Relaxed point defects in Ba2Sr2Zr3O8Se2 (I4/mmm)

Each is one defect in a periodic cell, named by the atoms that it adds and removes. Nearby atoms may have rearranged, and its site needn't be the most stable one. Unless it was free, the lattice is the bulk crystal's, which may come from another functional.

One O vacancy (Ba10O39Se10Sr10Zr15, charge +2), loosely relaxed in r2SCAN:
84
Lattice="8.4477 4.2239 0 4.2239 -8.4477 0 2.1119 2.1119 -16.4173" pbc="T T T"
O 4.228 -2.084 -16.406
O 8.45 -2.101 -16.401
O 12.673 -2.128 -16.398
O 10.571 0.001 -16.413
O 4.223 2.076 -16.402
O 8.45 2.108 -16.387
O 6.328 4.218 -16.41
O 6.345 -0.014 -16.319
O 10.553 4.231 -16.32
Ba 8.488 -4.208 -14.402
Ba 4.227 -0.004 -14.444
Ba 8.476 0.025 -14.383
Ba 12.635 -0.022 -14.403
Ba 8.418 4.193 -14.382
O 6.357 -6.153 -14.275
O 6.32 -2.3 -14.276
O 10.56 -2.114 -14.307
O 10.578 2.055 -14.307
O 6.323 2.163 -14.307
Zr 6.358 -6.557 -12.266
O 8.386 -2.282 -12.253
O 12.735 -1.961 -12.256
Zr 6.317 -1.896 -12.266
O 6.222 0.042 -12.325
Zr 10.563 2.01 -12.255
O 8.451 2.108 -12.259
Zr 6.334 2.208 -12.256
O 10.677 4.176 -12.328
O 10.7 -4.195 -12.19
O 4.287 -2.416 -12.23
Zr 10.561 -2.115 -12.25
O 10.42 -0.036 -12.194
O 4.168 2.399 -12.232
Sr 8.522 -4.232 -10.051
Sr 8.492 -0.002 -10.052
Sr 4.151 -4.213 -10.048
Sr 8.409 4.226 -10.05
Sr 4.221 0 -9.932
Se 6.323 -6.27 -9.607
Se 6.343 -2.175 -9.595
Se 10.559 -2.113 -9.496
Se 6.362 2.068 -9.52
Se 10.541 2.149 -9.515
Se 4.221 -4.22 -6.915
Se 8.453 -4.231 -6.911
Se 4.224 0.002 -6.896
Se 8.446 -0.015 -6.924
Se 8.459 4.241 -6.916
Sr 10.56 -2.113 -6.265
Sr 6.35 2.116 -6.252
Sr 10.552 2.104 -6.251
Sr 6.336 -6.325 -6.239
Sr 6.338 -2.125 -6.241
O 4.232 -6.337 -4.162
Zr 4.223 -4.223 -4.188
O 6.338 -4.231 -4.191
Zr 8.452 -4.226 -4.19
O 10.563 -4.222 -4.184
O 4.228 -2.113 -4.195
O 8.439 -2.113 -4.174
O 2.115 0.007 -4.177
Zr 4.228 -0.004 -4.177
O 6.337 -0.003 -4.18
Zr 8.447 -0.001 -4.194
O 10.559 -0.007 -4.178
O 4.228 2.107 -4.172
O 8.452 2.11 -4.204
Zr 8.45 4.22 -4.189
Ba 6.336 -6.336 -2.137
O 4.231 -4.188 -2.096
O 8.45 -4.226 -2.102
Ba 2.112 -2.115 -2.145
Ba 6.342 -2.119 -2.134
Ba 10.563 -2.113 -2.142
O 4.228 -0.034 -2.093
O 8.447 0.03 -2.098
Ba 6.335 2.114 -2.135
O 8.445 4.18 -2.096
O 4.226 -6.339 -0.074
Zr 4.231 -4.241 -0.022
Zr 8.45 -4.227 -0.028
Zr 12.666 -4.212 -0.022
Zr 4.223 -0.009 -0.021
Zr 8.453 0.003 -0.024

One O vacancy (Ba10O39Se10Sr10Zr15, charge +1, atomic moments summing to 0.3 μB), loosely relaxed in r2SCAN:
84
Lattice="8.4477 4.2239 0 4.2239 -8.4477 0 2.1119 2.1119 -16.4173" pbc="T T T"
O 8.449 -2.109 -16.409
O 12.673 -2.12 -16.41
O 6.342 -0.009 -16.358
O 4.224 2.089 -16.415
O 8.45 2.109 -16.402
O 10.557 4.228 -16.359
Ba 4.225 -0.003 -14.389
Ba 8.472 0.014 -14.355
Ba 8.426 4.203 -14.355
O 6.351 -6.234 -14.3
Ba 8.456 -4.219 -14.346
O 6.325 -2.217 -14.3
O 10.562 -2.115 -14.314
Ba 12.664 -0.012 -14.348
O 6.331 2.134 -14.313
O 10.569 2.083 -14.314
Zr 6.345 -6.454 -12.255
O 8.424 -2.212 -12.253
Zr 6.33 -1.997 -12.255
O 12.699 -2.02 -12.253
O 6.308 0.004 -12.285
O 10.592 4.216 -12.29
O 10.647 -4.215 -12.215
O 4.244 -2.245 -12.244
Zr 10.561 -2.114 -12.244
O 10.473 -0.014 -12.216
O 8.45 2.11 -12.25
Zr 10.561 2.06 -12.247
O 4.209 2.236 -12.242
Zr 6.338 2.16 -12.246
Sr 4.195 -4.222 -10.114
Sr 8.48 -4.226 -10.115
Sr 8.472 0.001 -10.099
Sr 8.421 4.22 -10.097
Sr 4.229 -0.001 -10.015
Se 6.331 -6.303 -9.551
Se 6.339 -2.151 -9.54
Se 10.56 -2.112 -9.497
Se 6.337 2.092 -9.505
Se 10.566 2.131 -9.501
Se 4.225 -4.214 -6.915
Se 8.452 -4.234 -6.907
Se 4.226 0.001 -6.901
Se 8.446 -0.01 -6.917
Se 8.454 4.236 -6.914
Sr 6.329 -6.337 -6.261
Sr 6.344 -2.114 -6.262
Sr 10.56 -2.113 -6.27
Sr 6.36 2.112 -6.255
Sr 10.542 2.105 -6.255
O 4.227 -6.339 -4.163
Zr 4.224 -4.227 -4.187
O 6.338 -4.231 -4.187
Zr 8.451 -4.226 -4.184
O 10.562 -4.224 -4.182
O 4.225 -2.115 -4.196
O 8.444 -2.114 -4.171
O 2.115 0.002 -4.175
Zr 4.226 -0.004 -4.177
O 6.336 0 -4.177
Zr 8.447 -0.002 -4.191
O 10.56 -0.006 -4.176
O 4.23 2.107 -4.176
O 8.453 2.109 -4.192
Zr 8.451 4.22 -4.189
Ba 6.339 -6.337 -2.127
O 4.232 -4.199 -2.1
O 8.449 -4.226 -2.1
Ba 2.114 -2.117 -2.127
Ba 6.34 -2.119 -2.123
Ba 10.561 -2.114 -2.127
O 4.229 -0.027 -2.096
O 8.446 0.022 -2.101
Ba 6.333 2.114 -2.123
O 8.444 4.192 -2.101
O 4.227 -6.339 -0.051
O 2.115 -4.208 0
Zr 4.229 -4.234 -0.016
Zr 8.449 -4.226 -0.012
Zr 12.669 -4.219 -0.014
O 8.451 -2.112 -0.008
Zr 4.222 -0.005 -0.011
Zr 8.453 -0.001 -0.014
O 4.223 2.107 -0.004

One Se vacancy (Ba10O40Se9Sr10Zr15, charge +2), loosely relaxed in r2SCAN:
84
Lattice="8.4477 4.2239 0 4.2239 -8.4477 0 2.1119 2.1119 -16.4173" pbc="T T T"
O 4.224 -2.113 -16.382
O 8.459 -2.119 -16.373
O 12.678 -2.106 -16.411
O 6.335 -0.011 -16.355
O 10.56 0.01 -16.362
O 8.438 2.116 -16.362
O 6.335 4.222 -16.391
Ba 8.491 -4.193 -14.373
Ba 4.255 -0.042 -14.375
Ba 12.64 0.04 -14.376
Ba 8.403 4.193 -14.375
O 6.341 -6.334 -14.325
O 6.335 -2.196 -14.289
O 10.636 -2.114 -14.29
Ba 8.447 -0.004 -14.327
O 6.252 2.115 -14.29
O 10.563 2.194 -14.287
Zr 6.337 -6.336 -12.383
O 10.56 -4.223 -12.196
O 4.225 -2.112 -12.195
Zr 6.347 -2.125 -12.232
O 8.468 -2.14 -12.217
Zr 10.572 -2.103 -12.234
O 6.307 -0.021 -12.217
O 10.587 0.022 -12.218
Zr 6.323 2.102 -12.234
O 8.426 2.139 -12.222
Zr 10.548 2.124 -12.231
O 6.334 -4.281 -12.009
O 12.729 -2.112 -12.01
O 4.168 2.114 -12.006
O 10.56 4.282 -12.015
Sr 4.175 -4.166 -10.236
Sr 8.498 -4.177 -10.226
Sr 4.268 -0.056 -10.236
Sr 8.4 4.172 -10.234
Sr 8.452 0.001 -10.085
Se 6.337 -2.14 -9.487
Se 10.592 -2.108 -9.492
Se 6.31 2.106 -9.498
Se 10.561 2.137 -9.488
Se 4.267 -4.293 -6.987
Se 8.368 -4.271 -6.978
Se 4.184 0.071 -6.977
Se 8.52 4.278 -6.987
Se 8.453 0.001 -6.917
Sr 6.298 -2.107 -6.324
Sr 10.554 -2.147 -6.328
Sr 6.348 2.149 -6.331
Sr 10.6 2.103 -6.331
Sr 6.336 -6.335 -6.001
O 4.246 -6.336 -4.183
Zr 4.219 -4.224 -4.213
O 6.339 -4.248 -4.18
Zr 8.452 -4.213 -4.208
O 10.56 -4.224 -4.245
O 4.226 -2.114 -4.237
O 8.447 -2.115 -4.198
O 2.114 0.023 -4.185
Zr 4.235 -0.007 -4.21
O 6.334 0.002 -4.194
Zr 8.447 0 -4.21
O 10.564 -0.002 -4.185
O 4.204 2.111 -4.174
O 8.453 2.114 -4.202
Zr 8.448 4.214 -4.231
Ba 2.111 -2.118 -2.155
Ba 10.56 -2.1 -2.154
Ba 6.327 2.104 -2.156
Ba 6.346 -6.334 -2.124
O 4.231 -4.198 -2.107
O 8.466 -4.209 -2.106
Ba 6.343 -2.113 -2.139
O 4.234 -0.032 -2.106
O 8.438 -0.004 -2.102
O 8.425 4.215 -2.135
Zr 8.445 4.222 -0.083
O 4.232 -6.342 -0.014
Zr 4.232 -4.235 -0.024
Zr 8.464 -4.212 -0.022
O 2.104 -0.005 -0.017
Zr 4.213 -0.015 -0.024
Zr 8.438 0.012 -0.024
O 8.441 2.118 -0.003

One Ba vacancy (Ba9O40Se10Sr10Zr15, charge -2), loosely relaxed in r2SCAN:
84
Lattice="8.4477 4.2239 0 4.2239 -8.4477 0 2.1119 2.1119 -16.4173" pbc="T T T"
O 4.227 -2.089 -16.406
O 12.675 -2.11 -16.384
O 6.339 0 -16.382
O 10.586 0.002 -16.409
O 8.451 2.086 -16.41
O 10.54 4.223 -16.408
O 6.268 -4.22 -16.325
O 8.455 -2.034 -16.328
O 4.221 2.036 -16.328
O 6.411 4.219 -16.327
Ba 8.452 -4.22 -14.363
Ba 4.234 -0.003 -14.359
Ba 8.441 0.005 -14.36
Ba 12.664 -0.01 -14.361
Ba 8.454 4.238 -14.362
O 6.324 -6.351 -14.316
O 6.32 -2.097 -14.315
O 10.579 -2.093 -14.318
O 6.358 2.098 -14.317
O 10.56 2.114 -14.311
Zr 6.341 -6.337 -12.262
Zr 6.334 -2.113 -12.26
Zr 10.559 -2.106 -12.265
Zr 6.34 2.117 -12.262
O 6.346 -4.225 -12.246
O 10.555 -4.219 -12.243
O 4.225 -2.121 -12.221
O 8.447 -2.119 -12.243
O 12.674 -2.111 -12.225
O 6.338 0.002 -12.227
O 10.552 0.005 -12.217
O 4.229 2.122 -12.245
O 8.452 2.123 -12.22
Zr 10.562 2.115 -12.244
O 10.569 4.224 -12.22
Sr 4.227 -4.219 -10.158
Sr 8.447 -4.224 -10.161
Sr 4.224 0 -10.161
Sr 8.445 0.006 -10.166
Sr 8.454 4.22 -10.155
Se 6.339 -6.335 -9.5
Se 6.331 -2.114 -9.505
Se 10.558 -2.11 -9.515
Se 6.33 2.11 -9.509
Se 10.567 2.11 -9.499
Se 4.222 -4.22 -6.939
Se 8.439 -4.222 -6.933
Se 4.242 0.017 -6.933
Se 8.445 -0.004 -6.93
Se 8.46 4.225 -6.931
Sr 6.325 -6.335 -6.24
Sr 6.317 -2.122 -6.203
Sr 10.582 -2.128 -6.206
Sr 6.338 2.136 -6.206
Sr 10.574 2.123 -6.2
O 4.136 -6.33 -4.267
O 6.345 -4.127 -4.271
O 2.108 -0.1 -4.266
O 4.322 2.105 -4.275
O 10.562 -4.221 -4.228
O 4.228 -2.113 -4.227
O 8.496 -2.109 -4.196
O 6.338 -0.046 -4.192
Zr 8.449 0.003 -4.196
O 10.561 0.045 -4.193
O 8.405 2.111 -4.191
Zr 8.426 -4.262 -4.146
Zr 4.264 -4.246 -4.149
Zr 4.187 0.022 -4.148
Zr 8.471 4.265 -4.15
O 4.149 -4.124 -2.102
O 8.554 -4.15 -2.101
Ba 2.118 -2.106 -2.122
Ba 6.338 -2.118 -2.124
Ba 10.564 -2.115 -2.12
O 4.305 -0.107 -2.101
O 8.451 0 -2.104
Ba 6.331 2.12 -2.121
O 8.349 4.147 -2.103
Zr 4.246 -8.411 -0.042
Zr 8.428 -4.258 -0.04
Zr 4.261 -4.245 -0.041
Zr 4.19 0.024 -0.042
Zr 8.45 0.001 -0.012

One Sr vacancy (Ba10O40Se10Sr9Zr15, charge -2), loosely relaxed in r2SCAN:
84
Lattice="8.4477 4.2239 0 4.2239 -8.4477 0 2.1119 2.1119 -16.4173" pbc="T T T"
O 10.558 -4.223 -16.415
O 4.224 -2.123 -16.385
O 12.673 -2.112 -16.386
O 6.339 0 -16.386
O 10.552 0 -16.39
O 8.455 2.119 -16.391
O 10.572 4.217 -16.387
O 6.347 -6.329 -14.329
Ba 8.446 -4.231 -14.338
O 6.344 -2.113 -14.32
O 10.547 -2.118 -14.322
Ba 4.224 0.006 -14.333
Ba 8.448 -0.003 -14.341
Ba 12.677 -0.009 -14.331
O 6.344 2.118 -14.319
O 10.561 2.101 -14.318
Ba 8.455 4.228 -14.334
O 6.342 -4.22 -12.265
Zr 6.336 -2.118 -12.256
Zr 10.565 -2.116 -12.259
O 12.669 -2.111 -12.272
O 4.232 2.104 -12.264
Zr 6.335 2.113 -12.256
Zr 10.565 2.113 -12.255
O 10.556 4.217 -12.267
Zr 6.338 -6.337 -12.233
O 10.56 -4.225 -12.241
O 4.227 -2.111 -12.244
O 8.45 -2.101 -12.237
O 6.348 -0.001 -12.246
O 10.551 -0.002 -12.237
O 8.452 2.098 -12.239
Sr 8.441 -0.004 -10.202
Sr 4.247 -4.236 -10.091
Sr 8.437 -4.236 -10.086
Sr 4.22 0.014 -10.094
Sr 8.461 4.236 -10.088
Se 6.34 -6.342 -9.533
Se 6.335 -2.107 -9.507
Se 10.552 -2.109 -9.513
Se 6.347 2.114 -9.509
Se 10.564 2.097 -9.507
Se 4.254 -4.266 -6.905
Se 8.423 -4.259 -6.898
Se 4.189 0.037 -6.903
Se 8.453 0.006 -6.942
Se 8.483 4.258 -6.898
Sr 6.325 -2.128 -6.263
Sr 10.576 -2.127 -6.271
Sr 6.321 2.122 -6.267
Sr 10.58 2.126 -6.26
Zr 8.426 -4.262 -4.245
Zr 4.261 -4.248 -4.244
O 10.563 -4.225 -4.189
O 4.231 -2.115 -4.185
O 8.489 -2.113 -4.179
Zr 4.195 0.02 -4.246
O 6.342 -0.042 -4.18
Zr 8.452 -0.004 -4.209
O 10.561 0.038 -4.181
O 8.412 2.105 -4.182
Zr 8.476 4.256 -4.241
O 4.135 -6.336 -4.046
O 6.342 -4.132 -4.046
O 2.113 -0.101 -4.049
O 4.323 2.105 -4.049
Ba 6.338 -6.336 -2.176
Ba 2.125 -2.123 -2.168
Ba 6.33 -2.106 -2.169
Ba 10.554 -2.124 -2.165
Ba 6.35 2.124 -2.167
O 4.199 -4.193 -2.095
O 8.483 -4.203 -2.097
O 4.253 -0.03 -2.095
O 8.452 -0.003 -2.101
O 8.421 4.195 -2.096
O 4.232 -6.338 -0.001
Zr 4.223 -4.226 -0.038
O 6.335 -4.232 -0.002
Zr 8.448 -4.223 -0.039
O 2.119 0.005 0.001
Zr 4.231 0.002 -0.036
Zr 8.452 -0.003 -0.021
Zr 8.453 4.219 -0.03

One Sr vacancy (Ba10O40Se10Sr9Zr15, charge -1, atomic moments summing to 0.6 μB), relaxed in r2SCAN:
84
Lattice="8.4477 4.2239 0 4.2239 -8.4477 0 2.1119 2.1119 -16.4173" pbc="T T T"
O 4.224 -2.124 -16.39
O 12.673 -2.113 -16.385
O 6.339 0 -16.387
O 10.551 0 -16.393
O 8.454 2.121 -16.395
O 10.573 4.218 -16.39
O 6.35 -6.329 -14.329
Ba 8.446 -4.229 -14.337
O 6.348 -2.114 -14.319
O 10.544 -2.118 -14.319
Ba 4.226 0.004 -14.33
Ba 8.447 -0.002 -14.335
Ba 12.679 -0.008 -14.331
O 6.342 2.12 -14.32
O 10.56 2.1 -14.315
Ba 8.453 4.227 -14.331
Zr 6.337 -2.115 -12.253
Zr 10.561 -2.114 -12.254
O 12.668 -2.11 -12.262
O 4.232 2.104 -12.252
Zr 6.337 2.113 -12.255
O 10.554 4.219 -12.256
Zr 6.338 -6.337 -12.234
O 6.343 -4.22 -12.25
O 10.56 -4.224 -12.228
O 4.227 -2.112 -12.244
O 8.449 -2.106 -12.23
O 6.345 0.001 -12.231
O 10.557 -0.003 -12.227
O 8.451 2.103 -12.234
Zr 10.565 2.112 -12.249
Sr 8.453 -0.002 -10.203
Sr 8.462 4.233 -10.15
Sr 4.236 -4.235 -10.137
Sr 8.439 -4.233 -10.149
Sr 4.216 0.008 -10.139
Se 6.342 -6.344 -9.519
Se 6.333 -2.11 -9.491
Se 10.554 -2.116 -9.49
Se 6.344 2.11 -9.494
Se 10.565 2.106 -9.491
Se 8.458 0 -6.952
Se 4.269 -4.266 -6.919
Se 8.42 -4.285 -6.925
Se 4.181 0.04 -6.922
Se 8.483 4.277 -6.926
Sr 10.576 -2.117 -6.254
Sr 6.328 2.11 -6.252
Sr 6.334 -2.124 -6.245
Sr 10.569 2.121 -6.243
Zr 8.431 -4.262 -4.214
Zr 4.262 -4.245 -4.219
O 10.563 -4.226 -4.202
O 4.229 -2.114 -4.205
O 8.492 -2.116 -4.213
Zr 4.192 0.018 -4.221
O 6.34 -0.045 -4.196
Zr 8.451 -0.002 -4.199
O 10.562 0.041 -4.197
O 8.41 2.11 -4.213
Zr 8.471 4.258 -4.212
O 4.134 -6.332 -4.051
O 2.107 -0.098 -4.052
O 4.324 2.103 -4.054
O 6.348 -4.131 -4.049
Ba 6.339 -6.337 -2.154
Ba 2.125 -2.125 -2.153
Ba 6.331 -2.101 -2.154
Ba 10.552 -2.121 -2.152
Ba 6.351 2.118 -2.153
O 4.2 -4.186 -2.098
O 8.489 -4.199 -2.099
O 4.252 -0.038 -2.099
O 8.452 -0.004 -2.104
O 8.412 4.191 -2.101
O 4.232 -6.337 -0.01
Zr 4.223 -4.225 -0.028
O 6.337 -4.231 -0.01
Zr 8.449 -4.222 -0.027
O 2.118 0.004 -0.008
Zr 4.23 0.001 -0.029
Zr 8.452 -0.003 -0.013
O 4.222 2.113 -0.007
Zr 8.452 4.219 -0.021

One Zr vacancy (Ba10O40Se10Sr10Zr14, charge -4), relaxed in r2SCAN:
84
Lattice="8.4477 4.2239 0 4.2239 -8.4477 0 2.1119 2.1119 -16.4173" pbc="T T T"
O 10.526 -0.039 -16.415
O 8.486 2.076 -16.415
Ba 8.265 -4.386 -14.492
Ba 12.835 -0.18 -14.495
Ba 4.06 0.18 -14.494
Ba 8.626 4.389 -14.493
O 6.34 -2.075 -14.292
O 10.519 -2.11 -14.291
Ba 8.444 0 -14.326
O 6.373 2.11 -14.291
O 10.554 2.076 -14.291
O 6.334 -6.336 -14.112
Zr 6.313 -2.093 -12.257
Zr 10.538 -2.131 -12.256
Zr 6.351 2.133 -12.256
Zr 10.579 2.094 -12.256
Zr 6.334 -6.335 -12.173
O 6.336 -4.202 -12.16
O 10.557 -4.223 -12.161
O 4.223 -2.114 -12.16
O 8.434 -2.089 -12.18
O 12.649 -2.112 -12.162
O 6.352 0.012 -12.182
O 10.538 -0.011 -12.185
O 4.243 2.111 -12.165
O 8.458 2.092 -12.183
O 10.558 4.203 -12.162
Sr 4.213 -4.227 -10.198
Sr 8.448 -4.221 -10.197
Sr 4.224 0.002 -10.199
Sr 8.45 0.004 -10.207
Sr 8.445 4.218 -10.215
Se 6.335 -2.103 -9.476
Se 10.544 -2.115 -9.48
Se 6.338 2.107 -9.479
Se 10.562 2.104 -9.478
Se 6.336 -6.333 -9.414
Se 8.447 4.224 -7.001
Se 4.221 -4.212 -6.937
Se 8.443 -4.218 -6.936
Se 4.239 0.004 -6.936
Se 8.447 -0.006 -6.939
Sr 6.337 -6.328 -6.2
Sr 6.335 -2.113 -6.208
Sr 10.558 -2.113 -6.216
Sr 6.335 2.113 -6.218
Sr 10.568 2.118 -6.219
O 4.226 -6.314 -4.256
O 10.541 -4.222 -4.251
O 2.134 0.001 -4.254
O 10.56 0.001 -4.256
O 4.229 2.112 -4.254
O 8.449 2.092 -4.255
Zr 4.203 -4.204 -4.16
O 6.326 -4.205 -4.232
Zr 8.431 -4.243 -4.16
O 4.246 -2.1 -4.232
O 8.432 -2.123 -4.233
Zr 4.244 0.021 -4.16
O 6.35 -0.023 -4.235
Zr 8.469 -0.017 -4.159
Zr 8.448 4.225 -4.243
O 8.448 4.226 -2.304
O 4.229 -4.188 -2.126
O 8.412 -4.221 -2.125
Ba 6.337 -2.11 -2.09
O 4.262 -0.002 -2.125
O 8.443 -0.036 -2.124
Ba 6.156 -6.498 -1.923
Ba 10.722 -2.289 -1.922
Ba 1.947 -1.93 -1.922
Ba 6.517 2.277 -1.924
O 8.447 -6.335 0
O 4.224 -6.162 0.001
O 2.111 -4.223 0.001
Zr 4.203 -4.189 0
O 6.296 -4.186 -0.002
Zr 8.413 -4.244 0.001
O 10.386 -4.223 0.001
O 4.257 -2.071 -0.001
O 2.284 0 0.002
Zr 4.257 0.022 0
Zr 8.467 -0.033 0.001
O 8.447 1.94 0.001

One interstitial O atom (Ba10O41Se10Sr10Zr15, charge -2), loosely relaxed in r2SCAN:
86
Lattice="8.4477 4.2239 0 4.2239 -8.4477 0 2.1119 2.1119 -16.4173" pbc="T T T"
Zr 6.334 -2.099 -16.415
O 8.47 -2.116 -16.41
O 10.582 4.222 -16.391
O 6.361 0.006 -16.341
O 6.357 4.215 -16.345
Zr 6.361 2.112 -16.123
O 6.367 -6.264 -14.314
Ba 8.378 -4.102 -14.307
O 6.305 -2.174 -14.317
O 10.638 -2.056 -14.318
Ba 4.146 -0.163 -14.304
Ba 8.57 -0.132 -14.305
Ba 12.694 -0.004 -14.294
O 10.573 2.038 -14.313
O 5.211 2.088 -14.342
O 7.512 2.13 -14.346
Ba 8.57 4.386 -14.306
Zr 6.36 2.11 -12.583
O 10.59 -4.235 -12.351
O 6.352 0.007 -12.353
O 8.47 -2.119 -12.271
O 10.58 4.222 -12.258
Zr 6.419 -6.323 -12.21
O 6.336 -4.213 -12.2
O 4.246 -2.125 -12.212
Zr 6.339 -2.091 -12.214
Zr 10.603 -2.137 -12.217
O 12.693 -2.105 -12.211
O 10.603 -0.015 -12.197
Zr 10.524 2.094 -12.21
O 4.204 2.131 -11.962
O 8.51 2.087 -11.96
Sr 8.467 -4.301 -10.174
Sr 4.252 -4.23 -10.187
Sr 4.264 0.073 -10.173
Sr 8.471 0.072 -10.175
Sr 8.453 4.149 -10.194
Se 6.285 -6.361 -9.456
Se 6.371 -2.088 -9.506
Se 10.56 -2.14 -9.505
Se 6.357 2.107 -9.508
Se 10.663 2.122 -9.446
Se 4.254 -4.226 -6.928
Se 8.454 -4.21 -6.922
Se 4.243 -0.006 -6.903
Se 8.48 -0.005 -6.923
Se 8.48 4.227 -6.912
Sr 6.35 2.113 -6.335
Sr 6.367 -6.34 -6.237
Sr 6.346 -2.102 -6.235
Sr 10.585 -2.118 -6.246
Sr 10.595 2.106 -6.24
O 4.262 -6.336 -4.166
Zr 4.252 -4.229 -4.179
O 6.359 -4.217 -4.211
Zr 8.469 -4.224 -4.182
O 10.567 -4.191 -4.243
O 4.242 -2.116 -4.199
O 8.463 -2.116 -4.167
O 2.121 0.005 -4.161
O 6.375 -0.018 -4.152
Zr 8.483 0.004 -4.169
O 10.599 -0.032 -4.247
O 4.241 2.114 -4.189
O 8.481 2.108 -4.197
Zr 8.457 4.214 -4.172
Zr 4.25 0.002 -4.108
Ba 6.4 -6.369 -2.073
O 8.481 -4.272 -2.104
O 4.235 -4.175 -2.102
Ba 2.16 -2.081 -2.069
Ba 6.321 -2.084 -2.071
Ba 10.583 -2.113 -2.092
O 4.246 -0.003 -2.094
O 8.593 0.016 -2.122
Ba 6.339 2.08 -2.07
O 8.352 4.2 -2.124
O 2.09 0.008 -0.29
O 6.402 -0.012 -0.296
O 4.238 -6.325 -0.053
O 8.478 -2.126 -0.052
O 2.135 -4.229 -0.008
Zr 8.495 -4.239 0.001
O 10.581 -4.22 -0.011
Zr 0.078 0.012 -0.011
Zr 8.414 -0.015 -0.009

One interstitial Se atom (Ba10O40Se11Sr10Zr15, charge -2), loosely relaxed in r2SCAN:
86
Lattice="8.4477 4.2239 0 4.2239 -8.4477 0 2.1119 2.1119 -16.4173" pbc="T T T"
O 6.457 -4.202 -16.407
O 4.281 -2.205 -16.356
Zr 6.363 -2.069 -16.395
Zr 10.65 -2.143 -16.407
O 8.474 -1.99 -16.387
Zr 10.538 2.111 -16.378
O 10.708 4.247 -16.38
O 12.695 -2.142 -16.35
O 10.619 -0.017 -16.32
O 4.223 2.115 -15.431
Ba 8.693 4.421 -14.355
Ba 8.655 -0.157 -14.281
Ba 12.76 -0.019 -14.311
Se 6.741 2.14 -14.256
O 6.218 -6.219 -14.194
Ba 8.483 -4.155 -14.157
O 10.618 -2.252 -14.243
O 6.383 -2.002 -14.249
Ba 4.271 -0.074 -14.172
O 10.508 2.118 -14.237
Zr 6.399 -6.31 -12.182
O 10.602 -0.013 -12.2
O 10.612 4.232 -12.188
O 6.382 -4.181 -12.122
O 4.251 -2.146 -12.13
Zr 6.373 -2.071 -12.127
Zr 10.636 -2.143 -12.124
O 12.702 -2.107 -12.084
O 8.483 -2.044 -12.139
Zr 10.559 2.104 -12.149
O 4.264 2.137 -12.011
O 10.527 -4.208 -11.872
O 6.295 0.008 -11.895
Zr 6.376 2.125 -11.777
O 8.516 2.106 -11.755
Sr 4.288 -4.218 -10.146
Sr 4.255 -0.009 -10.07
Sr 8.498 0.02 -10.051
Sr 8.482 -4.196 -10.048
Sr 8.509 4.223 -10.034
Se 6.368 -6.33 -9.422
Se 6.381 -2.122 -9.4
Se 10.602 -2.056 -9.401
Se 10.667 2.103 -9.399
Se 6.343 2.119 -9.181
Se 4.266 -4.219 -6.923
Se 8.458 -4.213 -6.908
Se 4.271 0.018 -6.929
Se 8.497 0.015 -6.908
Se 8.468 4.22 -6.895
Sr 6.357 -6.347 -6.25
Sr 6.368 -2.089 -6.21
Sr 10.6 -2.118 -6.208
Sr 10.592 2.133 -6.239
Sr 6.372 2.131 -6.1
O 10.568 -4.195 -4.32
O 2.131 0.012 -4.278
O 6.39 -0.004 -4.3
O 10.599 -0.027 -4.254
O 4.274 -6.322 -4.206
Zr 4.249 -4.21 -4.228
O 6.364 -4.16 -4.229
Zr 8.502 -4.186 -4.197
O 4.214 -2.112 -4.233
O 8.479 -2.098 -4.216
Zr 4.221 0.013 -4.212
Zr 8.459 -0.014 -4.193
O 4.245 2.141 -4.204
O 8.469 2.112 -4.173
Zr 8.476 4.235 -4.115
Ba 6.35 -6.075 -2.209
Ba 2.118 -2.336 -2.202
O 4.519 -0.017 -2.242
O 4.247 -4.242 -2.117
O 12.332 -4.205 -2.133
O 8.513 -4.143 -2.108
O 8.55 -0.036 -2.112
Ba 10.603 -2.127 -2.033
Ba 6.346 -2.042 -2.05
Ba 6.365 2.096 -2.037
O 2.051 0.027 -1.326
Zr 3.833 0.011 -0.286
O 8.312 -6.324 -0.216
O 4.09 -2.097 -0.192
O 6.453 0.037 -0.186
Zr 0.331 0.031 -0.059
